Crystal record: LaCuAl4Ge2 (R-3m)

LaCuAl4Ge2 was modelled from YCuAl4Ge2 (R-3m; itself a constructed crystal) by replacing Y by La.

r2SCAN: meta-GGA DFT, gave the structure
PBEsol: plane-wave DFT, relaxed for itself
MACE-MPA-0: machine-learned potential, relaxed for itself

Computing times, on virtual CPUs of a shared AMD EPYC server
Method | k-points | One run
r2SCAN | 10×10×10 | 2 min on 1 CPU
PBEsol | 10×10×10 | 27 s on 6 CPUs
r2SCAN+SOC | 10×10×10 | 1.7 min on 2 CPUs
HSE06 | 8×8×8 | 44 s on 8 CPUs
MACE-MPA-0 | n/a | under 1 s on 1 CPU
One run is the wall time to compute the 8-atom cell from scratch, at fixed geometry with those k-points, plus any analysis of its bands, orbitals and charges, which differs between methods.

The density of states is a broadened average over interpolated bands, and can be 20% or more from the value at the Fermi level itself.

The crystal is trigonal (R-3m). Its primitive cell in JSON:
{"lattice_angstrom": [[-4.1654, 0.0, 0.0], [2.0827, -3.6073, 0.0], [2.0827, 1.2024, 10.5417]], "species": ["Al", "Al", "Al", "Al", "Cu", "Ge", "Ge", "La"], "fractional": [[0.3775, 0.1887, 0.5662], [0.6225, 0.8113, 0.4338], [0.8452, 0.4226, 0.2678], [0.1548, 0.5774, 0.7322], [0.0, 0.5, 0.5], [0.5448, 0.2724, 0.8171], [0.4552, 0.7276, 0.1829], [0.0, 0.0, 0.0]]}

Formation energy (eV/atom): r2SCAN gives −0.447, PBEsol gives −0.392, MACE-MPA-0 gives −0.380
Volume per atom (Å³): r2SCAN gives 19.80, PBEsol gives 19.49, MACE-MPA-0 gives 20.18
Bulk modulus (GPa): r2SCAN gives 86, PBEsol gives 86, MACE-MPA-0 gives 80
Density of states at E_F (states/eV per atom): r2SCAN gives 0.18, PBEsol gives 0.20
Shear modulus (GPa): r2SCAN gives 59, PBEsol gives 54, MACE-MPA-0 gives 37

It has no band gap in r2SCAN. It has none in HSE06 either.

At 0 K, PBEsol finds no imaginary vibration at the zone centre.